Hexagonal Mg3SeTe2 from first principles

This crystal was modelled from Ca3SeTe2 (P-6m2; itself a randomly generated crystal) by replacing Ca by Pb, then replacing Pb by Mg.

The geometry is from PBEsol (VASP, 450 eV cutoff) under symmetry constraints. Single-point runs followed with G0W0@PBE (ABINIT) and r2SCAN (GPAW). Values from the machine-learned potential MACE-MPA-0 follow a separate relaxation.

Computing times, on virtual CPUs of a shared server
Method | k-points | One run
PBEsol (VASP) | 8×8×3 | not given
r2SCAN (GPAW) | 8×8×3 | 4.6 min on 2 CPUs
HSE03 (VASP) | 4×4×2 | not given
G0W0@PBE (ABINIT) | 4×4×1 | not given
MACE-MPA-0 | n/a | under 1 s on 1 CPU
One run is the wall time to compute the 6-atom cell from scratch, at fixed geometry with those k-points, plus any analysis of its bands, orbitals and charges, which differs between methods.

A machine-learned potential finds that this structure, once disturbed, distorts and gains at least 65 meV per atom. The G0W0@PBE gap is rough, as its k-mesh is coarse. Spin-orbit coupling is left out of the properties listed below, though the crystal holds Te.

The crystal is hexagonal (P-6m2). Its primitive cell in POSCAR format:
Mg3SeTe2
1.0
4.0302 0 0
-2.0151 3.4902 0
0 0 10.369
Mg Se Te
3 1 2
Direct
0.3333 0.6667 0.1514
0 0 0.5
0.3333 0.6667 0.8486
0 0 0
0.6667 0.3333 0.3204
0.6667 0.3333 0.6796

Band gap (eV): PBEsol gives 0.45, G0W0@PBE gives 1.30, r2SCAN gives 0.95
Formation energy (eV/atom): PBEsol gives −0.872, MACE-MPA-0 gives −0.875
Volume per atom (Å³): PBEsol gives 24.31, MACE-MPA-0 gives 24.99
Harmonic-mean electron mass (m_e): PBEsol gives 0.345, r2SCAN gives 0.385
Harmonic-mean hole mass (m_e): PBEsol gives 0.38, r2SCAN gives 0.42
Highest TO phonon at Γ (cm⁻¹): PBEsol gives 319, MACE-MPA-0 gives 288

In PBEsol the gap is indirect; the valence edge is mainly Te p.

At 0 K, PBEsol finds it unstable against strain.